Relaxed point defects in Sc6Sb5Te (C2/m)

Each is one defect in a periodic cell, named by the atoms that it adds and removes. Nearby atoms may have rearranged, and its site needn't be the most stable one. Unless it was free, the lattice is the bulk crystal's, which may come from another functional.

One interstitial H atom (HSb15Sc18Te3), relaxed in r2SCAN+rVV10 with the lattice free:
37
Lattice="1.1575 -6.2586 6.7687 1.221 6.2321 6.7335 -11.962 -0.0417 -6.735" pbc="T T T"
Te -9.583 -0.051 -3.341
Sc -4.839 0.018 -1.682
Sc -8.352 -2.165 -1.626
Sc -8.398 2.065 -1.607
Sb -3.391 -1.802 -0.099
Sb -10.787 -6.27 0.039
Sb -7.165 -0.057 0.036
Sb -3.575 2.063 0.008
Sb -7.169 4.137 0.01
Sc -5.816 -2.28 1.528
Sc -9.659 -4.176 1.735
Sc -9.534 -0.05 1.691
Sc -2.317 0.064 1.741
Sc -5.988 2.067 1.687
Sc -9.595 4.075 1.666
Sb -8.289 -2.149 3.322
Sb -1.237 -2.118 3.364
Te -4.769 -0.014 3.408
Sb -8.374 2.039 3.385
Sb -4.751 4.089 3.417
Sb -4.883 -4.216 3.463
Sb -1.205 2.104 3.461
Sc 0.154 4.168 5.001
Sc -0.01 -4.128 5.095
Sc -3.605 -2.164 5.076
Sc -7.232 -0.076 5.062
Sc -0.061 -0.021 5.093
Sc -3.53 2.173 5.381
Sb 1.178 -2.069 6.767
Sb -2.406 -0.132 6.768
Sb -6.075 1.948 6.779
Sb 1.138 2.054 6.769
H -3.384 2.446 7.434
Sc -1.462 2.168 8.294
Sc -1.219 -2.159 8.47
Sc -4.766 -0.095 8.461
Te -0.029 0.042 10.079

One interstitial F atom (FSb30Sc36Te6), relaxed in r2SCAN+rVV10 with the lattice free:
73
Lattice="0 -12.4388 0 8.4041 -18.6582 6.771 3.6125 -18.6582 20.3076" pbc="T T T"
Sc 1.173 -14.575 1.649
Sc 1.173 -10.305 1.649
Sc 1.241 -6.22 1.63
Te 2.421 -12.44 3.338
Sb 2.364 -16.598 3.373
Sb 2.364 -8.281 3.373
Sc 3.557 -18.659 5.068
Sc 3.548 -14.561 5.117
Sc 3.548 -10.319 5.117
Sb 4.837 -24.878 6.699
Sb 1.211 -6.22 6.729
Sb 4.789 -20.694 6.757
Sb 4.789 -16.624 6.757
Sc 5.981 -26.989 8.395
Sc 5.981 -22.768 8.395
Sc 2.38 -20.764 8.413
Sc 6.043 -18.659 8.431
Sc 2.38 -16.554 8.413
Sc 2.463 -12.44 8.388
Sb 7.193 -29.014 10.134
Te 7.214 -24.878 10.106
Sb 3.608 -22.796 10.105
Sb 7.193 -20.743 10.134
Te 3.607 -18.659 10.139
Sb 3.608 -14.522 10.105
Sc 8.359 -31.098 11.834
Sc 4.806 -24.878 11.783
Sc 8.387 -26.983 11.859
Sc 8.387 -22.774 11.859
Sc 4.811 -20.77 11.856
Sc 4.811 -16.548 11.856
Sb 2.389 -12.44 13.261
Sb 9.563 -33.148 13.536
Sb 9.563 -29.047 13.536
Sb 5.95 -26.919 13.542
Sb 5.95 -22.838 13.542
Sb 5.995 -18.659 13.516
Sb 2.417 -20.756 13.56
Sb 2.417 -16.561 13.56
Sc 7.285 -24.878 15.149
Sc 7.152 -33.218 15.199
Sc 7.152 -28.978 15.199
Sc 3.633 -18.659 15.198
Sc 3.485 -26.805 15.263
Sc 3.485 -22.952 15.263
Sb 8.418 -35.264 16.895
Te 8.398 -31.098 16.866
Sb 4.772 -28.985 16.885
Sb 8.418 -26.931 16.895
Sb 4.772 -20.772 16.885
Te 5.093 -24.878 17.034
Sc 9.613 -37.317 18.649
Sc 9.607 -33.246 18.57
Sc 5.957 -31.098 18.58
Sc 9.607 -28.95 18.57
Sc 6.077 -27.069 18.669
Sc 6.077 -22.688 18.669
Sb 7.245 -33.075 20.333
Sb 3.639 -31.098 20.323
Sb 7.245 -29.12 20.333
Sb 7.211 -24.878 20.265
Sc 8.35 -39.388 21.934
Sc 8.35 -35.246 21.934
Sc 8.668 -31.098 22.05
F 10.886 -43.537 22.843
Te 9.601 -37.317 23.677
Sb 9.483 -41.263 23.763
Sb 9.483 -33.371 23.763
Sc 10.777 -43.537 25.171
Sc 10.846 -39.375 25.431
Sc 10.846 -35.259 25.431
Sb 12 -45.558 27.018
Sb 12 -41.515 27.018

One interstitial O atom (OSb30Sc36Te6), relaxed in r2SCAN+rVV10 with the lattice free:
73
Lattice="0 -12.4384 0 8.404 -18.6576 6.7713 3.608 -18.6576 20.3141" pbc="T T T"
Sb 0.038 -8.177 0.068
Sb 0.038 -4.283 0.068
Sc 1.123 -14.515 1.63
Sc 1.123 -10.384 1.63
Sc 1.622 -6.23 1.825
Te 2.375 -12.449 3.395
Sb 2.224 -16.334 3.506
Sb 2.224 -8.565 3.506
Sc 3.562 -18.669 4.693
Sc 3.641 -14.498 5.157
Sc 3.641 -10.4 5.157
Sb 4.77 -20.673 6.715
Sb 1.25 -18.669 6.702
Sb 4.77 -16.665 6.715
Sb 4.831 -24.888 6.82
Sc 5.967 -27.036 8.438
Sc 5.967 -22.74 8.438
Sc 2.371 -20.778 8.411
Sc 6.04 -18.669 8.414
Sc 2.371 -16.559 8.411
Sc 2.433 -12.449 8.453
Te 7.218 -24.888 10.121
Te 3.612 -18.669 10.118
Sb 7.152 -29.049 10.17
Sb 3.581 -22.804 10.159
Sb 7.152 -20.726 10.17
Sb 3.581 -14.533 10.159
Sc 8.352 -31.107 11.862
Sc 8.322 -26.997 11.92
Sc 4.749 -24.888 11.857
Sc 8.322 -22.778 11.92
Sc 4.766 -20.771 11.887
Sc 4.766 -16.566 11.887
Sb 6.01 -18.669 13.522
Sb 9.58 -33.142 13.552
Sb 9.58 -29.072 13.552
Sb 5.94 -26.941 13.567
Sb 5.94 -22.834 13.567
Sc 7.174 -33.214 15.212
Sc 7.174 -29 15.212
Sc 3.531 -27.012 15.233
Sc 7.27 -24.888 15.169
Sc 3.531 -22.764 15.233
Sc 3.672 -18.669 15.155
Sb 8.402 -35.246 16.898
Te 8.398 -31.107 16.938
Sb 4.805 -29.066 16.919
Sb 8.402 -26.968 16.898
Te 4.789 -24.888 16.885
Sb 4.805 -20.71 16.919
Sc 9.625 -37.326 18.572
Sc 5.984 -27.054 18.595
Sc 5.984 -22.721 18.595
Sc 9.598 -33.222 18.657
Sc 6.014 -31.107 18.697
Sc 9.598 -28.992 18.657
Sb 7.184 -24.888 19.977
Sb 10.785 -31.107 20.315
Sb 10.722 -39.367 20.351
Sb 10.722 -35.285 20.351
Sb 7.219 -33.224 20.375
Sb 7.219 -28.99 20.375
Sc 8.418 -31.107 22.002
Sc 8.195 -39.094 22.125
Sc 8.195 -35.558 22.125
O 7.247 -37.326 22.857
Sb 9.551 -41.415 23.672
Sb 9.551 -33.237 23.672
Te 9.946 -37.326 23.865
Sc 10.745 -43.545 25.365
Sc 10.874 -39.549 25.485
Sc 10.874 -35.103 25.485
Sb 11.999 -37.326 27.052

One interstitial C atom (CSb30Sc36Te6), relaxed in r2SCAN+rVV10 with the lattice free:
73
Lattice="-4.8148 -0.0483 13.5488 3.5491 -6.2886 20.3195 7.1381 -0.0759 40.6087" pbc="T T T"
Sc -0.031 -0.019 5.083
Sc 1.19 -2.178 11.827
Sc -2.468 -0.108 11.833
Sc 0.022 -0.078 15.214
Sb 1.183 -2.155 16.93
Te -2.41 -0.079 16.928
Sc 2.38 -4.203 18.646
Sc -1.195 -2.193 18.641
Sc 2.355 -0.094 18.657
Sb -3.624 -2.124 20.305
Sb -0.029 -0.073 20.321
Sc 1.144 -2.185 21.979
Sc -2.386 -0.073 21.994
Sb 2.345 -4.226 23.701
Sb -1.229 -2.158 23.686
Te 2.374 -0.067 23.685
Sc -0.032 -4.192 25.411
Sc 3.598 -2.186 25.402
Sc -0.081 -0.068 25.407
Sb 1.172 -6.281 27.07
Sb 4.743 -4.253 27.094
Sb 1.172 -2.134 27.069
Sb -2.426 -0.239 27.071
Sc 2.392 -0.085 28.741
Sc 2.338 -4.192 28.77
Sc -1.233 -2.226 28.776
Te 3.545 -6.305 30.478
Sb -0.006 -4.199 30.541
Sb 3.572 -2.163 30.483
Te -0.046 -0.078 30.452
Sc 1.202 -2.17 32.216
Sc 4.807 -4.135 32.442
Sb 2.21 -4.365 33.842
Sb -1.238 -2.185 33.87
Sb 2.391 -0.094 33.861
C 5.2 -3.415 34.355
Sc 3.709 -2.378 35.384
Sc 0.013 -0.117 35.523
Sc -0.095 -4.246 35.559
Sb 1.172 -2.198 37.22
Te 4.754 -0.118 37.196
Sb 4.7 -4.338 37.359
Sc 5.958 -2.227 38.924
Sc 2.307 -0.11 38.926
Sc 2.325 -4.233 38.971
Sb 3.54 -2.166 40.615
Sb -0.052 -0.11 40.61
Sc 4.702 -4.243 42.292
Sc 1.121 -2.222 42.294
Sc 4.794 -0.097 42.264
Sb 6.011 -2.187 43.936
Sb 2.314 -4.265 44.025
Sc 3.703 -2.238 45.614
Sc 7.146 -4.236 45.707
Sb 1.392 -1.725 47.192
Sb 4.704 -4.295 47.394
Sc 2.057 -4.189 48.914
Sc 5.889 -2.178 49.011
Sb 7.064 -4.219 50.688
Sb 3.5 -2.251 50.729
Sc 8.191 -6.225 52.369
Sc 4.725 -4.275 52.48
Sb 5.935 -2.207 54.13
Sb 2.322 -0.157 54.141
Sb 2.315 -4.345 54.167
Sc 7.103 -4.261 55.822
Sc 3.542 -2.268 55.782
Sb 4.715 -4.309 57.54
Sb 7.105 -4.336 60.914
Sc 4.683 -4.269 62.576
Te 5.906 -6.374 64.275
Sb 4.702 -4.329 67.691
Sc 6.013 -6.286 69.478

One interstitial B atom (BSb30Sc36Te6), relaxed in r2SCAN+rVV10 with the lattice free:
73
Lattice="-4.7997 -0.0724 13.5049 3.5233 -6.3001 20.2594 7.1086 -0.1092 40.4741" pbc="T T T"
Sc -0.085 -0.087 5.017
Te -0.037 -0.062 10.121
Sc 1.173 -2.168 11.823
Sb -1.241 -2.093 13.482
Sb 2.359 -0.041 13.478
Sb 1.153 -2.114 16.856
Sc 2.358 -4.127 18.588
Sc -1.219 -2.155 18.569
Sb 3.495 -6.257 20.233
Sb -0.019 -4.167 20.283
Sc 1.148 -2.144 21.935
Sc -2.376 -0.15 21.942
Sb 2.327 -4.219 23.639
Sb -1.228 -2.2 23.647
Te 2.368 -0.082 23.632
Sc -0.052 -4.268 25.329
Sc -0.084 -0.096 25.309
Sc 3.633 -2.299 25.424
Sb 1.132 -2.174 26.971
Sb 4.597 -4.475 27.053
Sc -1.273 -2.224 28.647
Sc 2.392 -0.142 28.627
Sc 2.252 -4.24 28.68
Sb 3.525 -2.197 30.35
Sb -0.088 -4.258 30.381
Sc 4.683 -0.103 32.041
Sc 1.064 -6.339 32.082
Sc 4.709 -4.231 32.077
Sc 1.154 -2.216 32.077
Sb 2.297 -4.275 33.766
Sb -1.241 -2.152 33.767
Sc 3.532 -6.335 35.414
Sc -0.116 -4.252 35.441
Sc 3.534 -2.206 35.397
Te 1.096 -6.358 37.116
Sb 4.648 -4.255 37.14
Sb 1.156 -2.119 37.134
Sc 5.837 -6.336 38.815
Sc 5.928 -2.193 38.759
Sc 2.188 -4.237 38.915
B 1.368 -1.784 39.469
Sb 3.502 -2.103 40.427
Sb 3.477 -6.37 40.484
Sb 7.043 -4.261 40.458
Sc 1.024 -2.387 42.013
Sc 4.621 -4.288 42.135
Sb 5.844 -2.226 43.785
Te 2.289 -0.198 43.808
Sb 2.272 -4.318 43.859
Sc 7.085 -4.228 45.513
Sc 3.515 -2.286 45.548
Sb 4.689 -4.36 47.228
Sb 1.114 -2.229 47.216
Sb 8.277 -2.214 47.21
Sb 4.707 -0.183 47.203
Sc 2.247 -4.296 48.911
Sc 5.87 -2.296 48.874
Sc 2.379 -0.167 48.865
Te 3.48 -6.408 50.605
Sb 7.07 -4.335 50.582
Sb 3.505 -2.249 50.589
Sc 4.691 -4.29 52.311
Sb 5.857 -6.398 53.989
Sb 9.454 -4.339 53.961
Sc 7.041 -4.256 55.613
Sc 3.428 -2.25 55.591
Sc 3.486 -6.354 55.651
Te 8.312 -6.361 57.296
Sb 4.642 -4.236 57.285
Sc 5.957 -6.158 58.94
Sb 3.526 -6.41 60.676
Sc 8.263 -6.366 62.406
Sc 4.674 -4.319 62.401

One interstitial N atom (NSb30Sc36Te6), relaxed in r2SCAN+rVV10 with the lattice free:
73
Lattice="-4.8075 -0.0526 13.5325 3.5517 -6.2902 20.2999 7.1463 -0.0836 40.5666" pbc="T T T"
Sc -0.142 -0.163 4.916
Te -0.012 -0.047 10.164
Sc 1.206 -2.158 11.866
Sc -2.446 -0.04 11.853
Sb -1.211 -2.086 13.523
Sb 1.18 -2.113 16.892
Sc -1.207 -2.166 18.602
Sc 2.339 -4.15 18.657
Sb -0.044 -4.209 20.311
Sb -3.617 -2.139 20.282
Sc 1.169 -2.139 21.947
Sc -2.262 -0.228 22.092
Sb 2.4 -4.16 23.71
Te 2.404 -0.072 23.668
Sb -1.157 -2.224 23.752
Sc 0.002 -4.265 25.418
Sc 3.866 -2.268 25.541
Sb 1.206 -2.137 27.014
Sb 4.459 -4.784 27.253
Sc -1.242 -2.19 28.709
Sc 2.424 -0.077 28.695
Sc 2.156 -4.178 28.831
Sb 3.594 -2.166 30.385
Sb -0.13 -4.237 30.497
Sc 4.773 -4.207 32.131
Sc 1.198 -2.182 32.126
Sb -1.242 -6.316 33.822
Sb 2.352 -4.259 33.805
Sb -1.229 -2.13 33.798
Sc 3.575 -2.192 35.441
Sc 3.59 -6.314 35.489
Sc -0.062 -4.2 35.492
Sb 1.198 -2.086 37.077
Te 1.148 -6.297 37.226
Sb 4.703 -4.225 37.208
Sc 5.886 -6.307 38.887
Sc 5.995 -2.179 38.851
Sc 2.159 -4.031 39.053
N 0.644 -3.112 40.102
Sb 3.491 -6.324 40.534
Sb 3.669 -2.06 40.566
Sc 1.081 -2.323 41.936
Sc 4.689 -4.279 42.187
Sb 5.89 -2.248 43.845
Sb 2.319 -4.257 43.914
Te 2.347 -0.145 43.91
Sc 7.126 -4.198 45.628
Sc 3.564 -2.238 45.639
Sc 3.509 -6.34 45.66
Sb 1.141 -6.369 47.341
Sb 4.725 -4.299 47.336
Sb 1.162 -2.179 47.308
Sb 4.74 -0.151 47.331
Sc 2.294 -4.246 49.006
Sc 5.933 -2.24 48.99
Sc 2.386 -0.126 48.996
Te 3.528 -6.362 50.712
Sb 7.125 -4.276 50.714
Sb 3.556 -2.205 50.697
Sc 8.288 -6.355 52.405
Sc 4.753 -4.245 52.419
Sb 5.931 -6.358 54.078
Sb 2.321 -4.292 54.073
Sc 3.545 -6.33 55.73
Sc 3.526 -2.227 55.742
Sc 7.099 -4.235 55.753
Te 8.313 -6.35 57.463
Sb 4.715 -4.274 57.457
Sc 5.896 -6.327 59.169
Sb 3.525 -6.259 60.858
Sc 8.373 -6.313 62.557
Sc 4.709 -4.251 62.568
Sb 4.717 -4.359 67.627
